Relaxed structures from a DFT study of InMe3 adsorbed on amorphous SiO2 with 2.1 OSiMe3 and 2.1 OH per nm²

They can include metastable forms and reference structures, such as a clean host or a free molecule. Learned potentials proposed many of the starting structures, and made any amorphous part.

A slab (C12H45InO60Si32), relaxed in r2SCAN+rVV10 with the first 34 atoms held:
150
Lattice="12.0481 0 0 -0.1842 12.0409 0 0 0 35" pbc="T T F"
H 6.495 8.504 5
H 1.397 2.37 5.221
H 5.891 4.253 5.189
H 11.44 11.547 5.236
O 0.269 11.591 5.618
O 0.771 2.226 5.933
O 8.161 3.645 6.092
H 10.633 4.226 6.212
Si 6.606 3.958 6.436
Si 6.571 8.685 6.449
Si 0.771 0.764 6.654
O 7.192 10.182 6.744
H 2.94 4.14 6.884
Si 9.444 3.98 7.027
O 5.941 2.668 7.147
O 7.549 7.546 7.092
O 5.076 8.57 7.086
O 2.237 0.405 7.21
O 6.488 5.182 7.481
O 9.145 0.083 7.704
O 11.695 0.874 7.784
O 9.067 5.368 7.81
O 3.884 10.753 7.875
O 9.703 2.679 7.951
Si 7.654 6.183 7.968
Si 7.948 10.878 8
Si 3.326 0.06 8.346
Si 10.2 1.178 8.301
Si 4.285 9.267 8.312
O 8.806 9.659 8.647
O 2.967 8.441 8.835
O 6.863 11.426 9.101
O 5.329 9.28 9.562
O 2.308 11.819 9.685
Si 3.012 4.293 8.328
O 3.017 5.89 8.44
O 4.473 1.163 8.662
Si 5.364 2.517 8.668
O 4.382 3.747 8.988
O 1.807 3.591 9.157
O 7.325 6.425 9.537
Si 2.851 7.012 9.559
O 6.529 2.634 9.81
O 10.32 1.08 9.908
O 1.403 6.774 10.248
Si 9.199 9.477 10.217
O 11.732 3.232 10.545
O 10.682 10.005 10.505
O 4.142 7.012 10.557
Si 1.297 3.301 10.672
O 8.994 7.969 10.729
Si 7.098 11.486 10.698
O 9.044 3.167 10.787
Si 10.45 2.339 10.934
Si 4.954 8.389 10.899
Si 7.6 2.451 11.017
Si 7.651 7.086 10.97
Si 2.006 0.281 11.14
O 7.905 0.867 11.089
O 8.19 10.379 11.102
O 1.972 1.915 11.223
O 0.314 11.821 11.365
O 6.401 8.003 11.493
O 1.662 4.571 11.641
Si 1.138 6.118 11.714
O 5.836 11.255 11.68
O 3.943 9.231 11.828
Si 11.415 10.605 11.815
O 7.909 6.049 12.174
O 11.661 6.188 12.265
O 2.738 11.589 12.268
O 10.716 1.826 12.435
O 0.244 9.369 12.367
O 7.13 2.818 12.531
O 1.932 7.16 12.688
Si 3.352 10.238 12.945
O 10.348 11.249 12.883
Si 5.935 11.243 13.322
Si 1.148 8.44 13.35
Si 10.293 0.714 13.528
H 8.031 10.461 13.466
Si 8.217 6.401 13.746
O 6.197 0.717 13.834
O 8.731 1.004 13.848
Si 7.343 1.852 13.835
Si 11.212 6.533 13.819
O 9.694 7.07 13.805
O 7.155 10.283 13.832
O 2.296 9.439 13.883
O 4.571 10.645 13.909
H 7.133 8.419 14.022
O 7.144 7.495 14.336
O 0.104 7.764 14.382
H 1.576 11.813 14.598
O 8.242 5.121 14.686
O 11.433 5.235 14.707
H 7.616 4.387 14.791
O 11.137 0.855 14.877
H 10.82 9.772 15.127
O 7.135 2.735 15.167
H 4.04 6.165 15.169
H 1.112 2.828 15.252
H 5.299 4.936 15.349
H 2.153 4.238 15.486
C 1.412 11.866 15.675
H 4.621 0.929 15.932
C 1.348 3.648 15.934
C 4.769 5.74 15.863
H 2.089 0.732 16.031
C 10.761 10.308 16.075
H 1.912 11.011 16.133
Si 11.646 11.945 16.068
H 4.235 2.635 16.205
Si 11.895 4.708 16.213
H 10.231 2.885 16.308
H 4.218 9.385 16.26
H 9.701 10.461 16.307
H 5.83 10.096 16.423
H 7.262 11.907 16.369
In 6.096 7.34 16.533
C 4.807 1.784 16.583
Si 6.615 2.189 16.689
H 4.221 5.3 16.701
H 9.564 4.435 16.822
C 5.173 9.301 16.778
H 11.17 9.648 16.844
H 1.734 3.22 16.862
C 10.437 3.785 16.892
H 1.072 6.762 16.885
H 8.701 0.927 17.016
H 8.648 6.413 17.007
C 7.638 0.681 17.071
C 0.24 6.179 17.285
H 11.42 6.839 17.372
H 6.57 4.511 17.523
H 4.421 1.537 17.576
C 7.998 7.085 17.568
C 11.642 0.695 17.74
H 8.491 8.055 17.661
H 0.074 1.673 17.781
H 5.007 9.465 17.847
H 10.571 3.499 17.937
C 6.92 3.551 17.906
H 7.428 0.303 18.075
H 10.607 0.805 18.066
H 7.975 3.654 18.158
H 0.508 5.855 18.294
H 0.1 0.05 18.466
H 7.864 6.671 18.57
H 6.372 3.343 18.829

A slab (C12H45InO60Si32), relaxed in r2SCAN+rVV10 with the first 34 atoms held:
150
Lattice="12.0481 0 0 -0.1842 12.0409 0 0 0 35" pbc="T T F"
H 6.495 8.504 5
H 1.397 2.37 5.221
H 5.891 4.253 5.189
H 11.44 11.547 5.236
O 0.269 11.591 5.618
O 0.771 2.226 5.933
O 8.161 3.645 6.092
H 10.633 4.226 6.212
Si 6.606 3.958 6.436
Si 6.571 8.685 6.449
Si 0.771 0.764 6.654
O 7.192 10.182 6.744
H 2.94 4.14 6.884
Si 9.444 3.98 7.027
O 5.941 2.668 7.147
O 7.549 7.546 7.092
O 5.076 8.57 7.086
O 2.237 0.405 7.21
O 6.488 5.182 7.481
O 9.145 0.083 7.704
O 11.695 0.874 7.784
O 9.067 5.368 7.81
O 3.884 10.753 7.875
O 9.703 2.679 7.951
Si 7.654 6.183 7.968
Si 7.948 10.878 8
Si 3.326 0.06 8.346
Si 10.2 1.178 8.301
Si 4.285 9.267 8.312
O 8.806 9.659 8.647
O 2.967 8.441 8.835
O 6.863 11.426 9.101
O 5.329 9.28 9.562
O 2.308 11.819 9.685
Si 3.016 4.294 8.331
O 3.01 5.891 8.448
O 4.472 1.165 8.66
Si 5.365 2.515 8.666
O 4.389 3.75 8.989
O 1.815 3.587 9.162
O 7.337 6.414 9.547
Si 2.845 7.015 9.566
O 6.542 2.618 9.794
O 10.341 1.088 9.907
Si 9.203 9.473 10.213
O 1.403 6.773 10.268
O 10.689 9.996 10.494
O 11.745 3.251 10.56
O 4.139 7.015 10.562
Si 1.312 3.307 10.681
O 8.998 7.967 10.729
Si 7.102 11.491 10.693
O 9.057 3.171 10.773
Si 10.465 2.348 10.933
Si 4.953 8.392 10.901
Si 7.617 2.444 10.996
Si 7.655 7.086 10.98
Si 2.014 0.279 11.146
O 7.936 0.862 11.082
O 8.182 10.37 11.094
O 1.972 1.913 11.227
O 0.331 11.797 11.387
O 6.4 8.004 11.49
O 1.701 4.574 11.647
Si 1.167 6.12 11.745
O 5.827 11.29 11.663
O 3.946 9.24 11.83
Si 11.402 10.598 11.816
O 7.92 6.093 12.224
O 11.707 6.147 12.343
O 2.77 11.614 12.272
O 10.722 1.833 12.435
O 0.199 9.356 12.41
O 7.132 2.817 12.499
O 1.957 7.193 12.692
O 10.287 11.258 12.822
Si 3.369 10.257 12.945
H 8.044 10.473 13.26
Si 5.949 11.269 13.307
Si 1.158 8.455 13.372
Si 10.285 0.709 13.51
O 7.215 10.335 13.739
O 6.198 0.739 13.826
Si 7.34 1.877 13.829
H 4.436 3.712 13.811
Si 8.241 6.511 13.781
O 9.746 7.117 13.815
O 8.743 1.065 13.885
Si 11.245 6.533 13.883
H 7.204 8.556 13.933
O 2.288 9.49 13.88
O 4.603 10.638 13.907
H 5.333 5.156 14.307
O 7.226 7.669 14.343
O 0.163 7.75 14.432
C 4.736 4.317 14.672
H 7.779 4.406 14.706
O 11.181 0.756 14.831
O 8.162 5.291 14.798
O 11.399 5.253 14.814
H 10.726 9.634 15.036
O 7.102 2.817 15.109
H 3.831 4.74 15.112
H 4.34 7.345 15.335
H 1.44 11.087 15.544
H 4.262 1.269 15.556
H 0.657 2.638 15.581
H 9.255 10.346 15.707
H 1.898 3.87 15.837
Si 5.675 3.286 15.907
C 10.325 10.196 15.878
C 0.975 3.447 16.242
Si 11.202 11.811 16.173
H 5.514 10.854 16.325
C 4.696 1.792 16.41
Si 11.703 4.75 16.373
C 4.529 7.431 16.408
H 7.285 10.989 16.38
C 0.982 11.582 16.402
H 1.669 0.5 16.545
H 9.755 3.231 16.47
In 6.507 8.292 16.699
H 9.012 7.193 16.816
H 3.79 8.119 16.825
H 10.417 9.56 16.764
C 6.419 10.48 16.804
H 4.396 6.45 16.862
H 5.307 1.077 16.965
H 1.181 6.615 16.959
H 3.877 2.111 17.06
C 10.121 4.072 17.065
H 9.349 4.84 17.064
H 6.787 5.13 17.11
H 1.207 3.018 17.22
H 1.185 10.965 17.28
C 6.253 4.223 17.395
C 0.257 6.202 17.37
H 11.56 7.001 17.399
H 9.579 0.84 17.49
C 10.635 0.61 17.65
C 8.306 7.463 17.604
H 11.15 1.539 17.895
H 6.368 10.74 17.867
H 6.93 3.604 17.99
H 5.412 4.509 18.03
H 10.255 3.726 18.092
H 8.127 6.582 18.22
H 8.769 8.232 18.225
H 0.453 5.898 18.401
H 10.517 11.991 18.519

A slab (C12H45InO60Si32), relaxed in r2SCAN+rVV10 with the first 34 atoms held:
150
Lattice="12.0481 0 0 -0.1842 12.0409 0 0 0 35" pbc="T T F"
H 6.495 8.504 5
H 1.397 2.37 5.221
H 5.891 4.253 5.189
H 11.44 11.547 5.236
O 0.269 11.591 5.618
O 0.771 2.226 5.933
O 8.161 3.645 6.092
H 10.633 4.226 6.212
Si 6.606 3.958 6.436
Si 6.571 8.685 6.449
Si 0.771 0.764 6.654
O 7.192 10.182 6.744
H 2.94 4.14 6.884
Si 9.444 3.98 7.027
O 5.941 2.668 7.147
O 7.549 7.546 7.092
O 5.076 8.57 7.086
O 2.237 0.405 7.21
O 6.488 5.182 7.481
O 9.145 0.083 7.704
O 11.695 0.874 7.784
O 9.067 5.368 7.81
O 3.884 10.753 7.875
O 9.703 2.679 7.951
Si 7.654 6.183 7.968
Si 7.948 10.878 8
Si 3.326 0.06 8.346
Si 10.2 1.178 8.301
Si 4.285 9.267 8.312
O 8.806 9.659 8.647
O 2.967 8.441 8.835
O 6.863 11.426 9.101
O 5.329 9.28 9.562
O 2.308 11.819 9.685
Si 3.011 4.295 8.332
O 3.004 5.891 8.461
O 4.474 1.164 8.661
Si 5.366 2.516 8.671
O 4.385 3.748 8.988
O 1.805 3.593 9.159
O 7.329 6.427 9.541
Si 2.845 7.02 9.575
O 6.531 2.623 9.816
O 10.335 1.087 9.904
Si 9.204 9.47 10.21
O 1.406 6.795 10.288
O 10.691 9.999 10.462
O 11.736 3.251 10.563
O 4.138 7.022 10.571
Si 1.304 3.314 10.678
O 8.994 7.967 10.737
Si 7.099 11.483 10.695
O 9.049 3.163 10.798
Si 10.46 2.34 10.936
Si 4.949 8.402 10.907
Si 7.609 2.432 11.018
Si 7.647 7.088 10.979
Si 2.016 0.294 11.14
O 7.937 0.852 11.069
O 8.187 10.367 11.099
O 1.98 1.928 11.223
O 0.325 11.826 11.346
O 6.396 8.008 11.501
O 1.689 4.582 11.644
O 5.833 11.275 11.674
Si 1.16 6.128 11.755
O 3.936 9.249 11.832
Si 11.442 10.589 11.766
O 7.898 6.061 12.195
O 11.697 6.163 12.342
O 0.303 9.353 12.266
O 2.76 11.627 12.273
O 10.736 1.798 12.423
O 7.137 2.756 12.54
O 1.951 7.173 12.735
O 10.361 11.2 12.832
Si 3.354 10.269 12.949
H 7.955 10.25 13.157
Si 1.158 8.481 13.337
Si 5.954 11.204 13.319
Si 10.326 0.656 13.489
O 7.167 10.193 13.716
O 8.773 0.954 13.846
Si 7.385 1.79 13.848
Si 8.253 6.375 13.766
O 9.714 7.071 13.804
O 6.24 0.66 13.877
Si 11.239 6.579 13.881
O 2.272 9.508 13.889
O 4.582 10.632 13.921
H 7.075 8.317 14.049
H 1.989 3.783 14.21
H 4.6 3.953 14.449
O 7.187 7.431 14.442
O 0.081 7.873 14.369
H 7.802 4.267 14.68
O 8.345 5.069 14.665
O 11.224 0.762 14.805
H 0.769 2.64 14.788
O 11.498 5.366 14.879
C 1.473 3.414 15.101
O 7.227 2.704 15.154
H 5.526 5.265 15.201
C 4.964 4.349 15.401
H 2.393 6.489 15.527
H 2.223 2.946 15.743
H 9.919 10.082 15.67
H 4.441 1.201 15.789
H 4.095 4.632 15.996
Si 0.595 4.815 15.956
H 11.645 9.883 15.972
H 7.697 10.646 16.194
Si 6.003 3.072 16.263
C 10.742 10.388 16.322
Si 11.138 0.192 16.374
C 1.779 6.189 16.379
H 5.957 10.371 16.42
H 1.543 0.259 16.612
C 5.019 1.546 16.648
H 1.244 7.071 16.738
H 4.594 7.241 16.667
H 9.947 7.671 16.747
C 6.953 10.147 16.81
H 8.742 0.51 16.914
H 9.587 2.054 16.896
H 9.207 6.067 16.89
In 7.212 7.979 16.923
H 5.662 0.722 16.969
C 0.696 0.627 17.197
C 9.675 1.007 17.191
H 2.461 5.874 17.173
H 0.815 1.703 17.325
H 10.988 3.547 17.306
C 9.171 7.094 17.252
H 10.515 10.003 17.32
H 4.32 1.758 17.462
C 11.749 4.302 17.5
H 7.505 4.569 17.533
C 5.307 7.087 17.478
H 5.345 6.027 17.716
C 6.894 3.694 17.765
H 7.014 10.549 17.826
H 11.251 5.169 17.94
H 0.749 0.163 18.186
H 7.549 2.914 18.16
H 0.395 3.901 18.244
H 9.758 0.969 18.281
H 9.389 7.092 18.324
H 4.933 7.629 18.35
H 6.193 3.974 18.554

A slab (C12H45InO60Si32), relaxed in r2SCAN+rVV10 with the first 34 atoms held:
150
Lattice="12.0481 0 0 -0.1842 12.0409 0 0 0 35" pbc="T T F"
H 6.495 8.504 5
H 1.397 2.37 5.221
H 5.891 4.253 5.189
H 11.44 11.547 5.236
O 0.269 11.591 5.618
O 0.771 2.226 5.933
O 8.161 3.645 6.092
H 10.633 4.226 6.212
Si 6.606 3.958 6.436
Si 6.571 8.685 6.449
Si 0.771 0.764 6.654
O 7.192 10.182 6.744
H 2.94 4.14 6.884
Si 9.444 3.98 7.027
O 5.941 2.668 7.147
O 7.549 7.546 7.092
O 5.076 8.57 7.086
O 2.237 0.405 7.21
O 6.488 5.182 7.481
O 9.145 0.083 7.704
O 11.695 0.874 7.784
O 9.067 5.368 7.81
O 3.884 10.753 7.875
O 9.703 2.679 7.951
Si 7.654 6.183 7.968
Si 7.948 10.878 8
Si 3.326 0.06 8.346
Si 10.2 1.178 8.301
Si 4.285 9.267 8.312
O 8.806 9.659 8.647
O 2.967 8.441 8.835
O 6.863 11.426 9.101
O 5.329 9.28 9.562
O 2.308 11.819 9.685
Si 3.017 4.294 8.331
O 3.014 5.891 8.447
O 4.472 1.164 8.66
Si 5.365 2.515 8.666
O 4.39 3.749 8.989
O 1.816 3.587 9.162
O 7.336 6.415 9.546
Si 2.846 7.014 9.565
O 6.542 2.617 9.794
O 10.341 1.088 9.907
Si 9.203 9.473 10.213
O 1.402 6.771 10.264
O 10.688 9.996 10.495
O 11.745 3.251 10.559
O 4.138 7.016 10.563
Si 1.312 3.307 10.68
O 8.998 7.967 10.729
Si 7.101 11.491 10.694
O 9.057 3.171 10.771
Si 10.465 2.348 10.933
Si 4.953 8.393 10.901
Si 7.617 2.444 10.996
Si 7.655 7.087 10.98
Si 2.013 0.279 11.146
O 7.936 0.861 11.084
O 8.181 10.369 11.093
O 1.972 1.913 11.227
O 0.33 11.798 11.387
O 6.4 8.005 11.49
O 1.702 4.574 11.646
Si 1.167 6.12 11.741
O 5.825 11.29 11.662
O 3.947 9.241 11.83
Si 11.4 10.599 11.817
O 7.917 6.092 12.223
O 11.708 6.144 12.339
O 2.769 11.614 12.272
O 10.721 1.835 12.436
O 0.195 9.358 12.415
O 7.134 2.819 12.499
O 1.956 7.195 12.686
O 10.283 11.261 12.821
Si 3.369 10.257 12.946
H 8.042 10.471 13.261
Si 5.948 11.27 13.306
Si 1.156 8.454 13.371
Si 10.284 0.712 13.511
H 4.367 3.476 13.725
O 7.211 10.335 13.739
O 6.197 0.741 13.823
Si 7.339 1.88 13.83
Si 8.242 6.508 13.781
O 9.748 7.114 13.811
O 8.744 1.072 13.891
Si 11.245 6.528 13.88
H 7.197 8.546 13.923
O 2.287 9.489 13.88
O 4.601 10.641 13.909
H 5.259 4.966 14.05
O 7.229 7.667 14.346
O 0.165 7.744 14.43
C 4.668 4.172 14.514
H 7.77 4.407 14.718
O 11.184 0.755 14.83
O 11.398 5.246 14.809
O 8.175 5.284 14.792
H 3.76 4.633 14.91
H 10.757 9.629 15.028
O 7.088 2.821 15.109
H 1.447 11.107 15.548
H 4.309 1.182 15.625
H 0.663 2.639 15.566
H 9.271 10.33 15.676
Si 5.624 3.283 15.845
H 4.637 6.629 15.75
H 1.904 3.863 15.856
C 10.339 10.189 15.864
H 3.908 8.212 16.081
C 0.973 3.439 16.24
Si 11.202 11.809 16.172
H 5.589 10.912 16.334
C 4.703 1.787 16.443
Si 11.702 4.744 16.369
H 7.36 11.036 16.388
C 0.981 11.588 16.41
H 9.755 3.224 16.472
C 4.596 7.454 16.461
H 1.662 0.506 16.569
In 6.562 8.348 16.718
H 10.422 9.553 16.75
H 9.057 7.221 16.806
C 6.491 10.536 16.816
H 6.671 5.233 16.941
H 1.179 6.614 16.943
H 5.336 1.146 17.06
H 3.858 2.114 17.057
C 10.121 4.066 17.064
H 9.348 4.835 17.061
H 1.188 2.998 17.217
C 6.122 4.351 17.271
H 1.183 10.959 17.281
C 0.26 6.197 17.361
H 11.561 6.993 17.4
H 4.204 7.073 17.407
H 9.564 0.832 17.47
C 10.617 0.6 17.643
C 8.349 7.47 17.6
H 5.244 4.689 17.826
H 11.13 1.527 17.901
H 6.441 10.804 17.876
H 6.763 3.789 17.955
H 10.258 3.724 18.092
H 8.15 6.568 18.177
H 8.82 8.206 18.255
H 0.468 5.892 18.391
H 10.486 11.975 18.509

A slab (C9H36O60Si32), relaxed in r2SCAN+rVV10 with the first 34 atoms held:
137
Lattice="12.0481 0 0 -0.1842 12.0409 0 0 0 31" pbc="T T F"
H 6.495 8.504 5
H 1.397 2.37 5.221
H 5.891 4.253 5.189
H 11.44 11.547 5.236
O 0.269 11.591 5.618
O 0.771 2.226 5.933
O 8.161 3.645 6.092
H 10.633 4.226 6.212
Si 6.606 3.958 6.436
Si 6.571 8.685 6.449
Si 0.771 0.764 6.654
O 7.192 10.182 6.744
H 2.94 4.14 6.884
Si 9.444 3.98 7.027
O 5.941 2.668 7.147
O 7.549 7.546 7.092
O 5.076 8.57 7.086
O 2.237 0.405 7.21
O 6.488 5.182 7.481
O 9.145 0.083 7.704
O 11.695 0.874 7.784
O 9.067 5.368 7.81
O 3.884 10.753 7.875
O 9.703 2.679 7.951
Si 7.654 6.183 7.968
Si 7.948 10.878 8
Si 3.326 0.06 8.346
Si 10.2 1.178 8.301
Si 4.285 9.267 8.312
O 8.806 9.659 8.647
O 2.967 8.441 8.835
O 6.863 11.426 9.101
O 5.329 9.28 9.562
O 2.308 11.819 9.685
Si 3.014 4.296 8.331
O 3.015 5.892 8.455
O 4.473 1.163 8.661
Si 5.366 2.514 8.669
O 4.385 3.745 8.989
O 1.806 3.599 9.161
O 7.319 6.436 9.529
Si 2.852 7.018 9.571
O 6.531 2.616 9.812
O 10.332 1.089 9.907
Si 9.205 9.47 10.209
O 1.41 6.783 10.276
O 10.688 10.012 10.469
O 11.734 3.25 10.558
O 4.141 7.021 10.57
Si 1.301 3.313 10.678
O 9.008 7.963 10.719
Si 7.104 11.475 10.7
O 9.041 3.161 10.796
Si 10.455 2.346 10.936
Si 4.964 8.394 10.908
Si 7.603 2.431 11.018
Si 7.663 7.081 10.965
Si 2.013 0.291 11.139
O 7.929 0.85 11.085
O 8.187 10.359 11.102
O 1.977 1.925 11.222
O 0.322 11.828 11.362
O 6.411 7.996 11.496
O 1.682 4.577 11.651
Si 1.156 6.124 11.744
O 5.849 11.254 11.696
O 3.955 9.242 11.841
Si 11.418 10.607 11.781
O 7.95 6.018 12.131
O 11.689 6.166 12.321
O 0.254 9.366 12.316
O 2.759 11.617 12.268
O 10.727 1.819 12.431
O 7.114 2.768 12.532
O 1.94 7.18 12.717
O 10.328 11.234 12.832
Si 3.359 10.263 12.945
Si 1.145 8.474 13.339
H 7.981 10.261 13.343
Si 5.954 11.207 13.34
Si 10.307 0.689 13.502
Si 8.261 6.314 13.718
O 9.699 7.08 13.792
O 7.147 10.216 13.83
O 6.236 0.669 13.883
O 8.765 1.023 13.889
Si 7.355 1.825 13.851
Si 11.221 6.571 13.852
O 2.272 9.496 13.878
O 4.571 10.646 13.931
H 7.019 8.158 14.159
O 7.113 7.226 14.396
O 0.09 7.837 14.382
O 8.476 4.949 14.519
H 7.803 4.283 14.719
O 11.214 0.762 14.818
O 11.475 5.329 14.819
H 4.033 2.381 15.072
O 7.128 2.745 15.152
H 10.574 9.68 15.222
H 0.615 2.72 15.718
H 5.368 5.189 15.737
H 1.364 10.969 15.651
H 9.144 10.529 15.822
H 1.904 3.915 15.876
H 4.572 0.958 15.962
C 4.451 2.041 16.023
C 10.2 10.321 16.022
Si 11.18 11.893 16.212
C 0.979 3.55 16.328
Si 6.044 2.907 16.429
Si 11.774 4.921 16.396
H 1.685 0.466 16.507
C 0.943 11.569 16.46
H 9.717 3.575 16.622
C 5.787 4.733 16.637
H 3.713 2.256 16.8
H 1.364 6.731 16.847
H 6.723 5.252 16.856
H 10.243 9.742 16.949
C 10.171 4.397 17.179
H 9.46 5.227 17.174
H 1.223 3.166 17.322
C 0.424 6.399 17.293
H 11.781 7.245 17.268
H 9.629 1.117 17.438
H 1.116 11.028 17.394
H 5.096 4.929 17.46
C 10.669 0.841 17.625
H 7.054 1.09 17.772
H 11.233 1.759 17.795
C 6.845 2.152 17.927
H 7.785 2.653 18.168
H 10.317 4.076 18.213
H 0.616 6.155 18.341
H 10.697 0.254 18.547
H 6.19 2.234 18.797

The free adsorbate (C3H9In), relaxed in r2SCAN+rVV10:
13
C3H9In
In -0.001 0.003 -0.003
C 1.985 -0.354 0.794
H 1.932 -1.075 1.611
H 2.446 0.561 1.165
H 2.626 -0.783 0.022
C -1.132 -1.639 -0.857
H -1.922 -1.933 -0.163
H -0.505 -2.508 -1.049
H -1.612 -1.332 -1.787
C -0.853 1.996 0.06
H -0.753 2.421 1.059
H -0.308 2.646 -0.628
H -1.905 1.999 -0.224
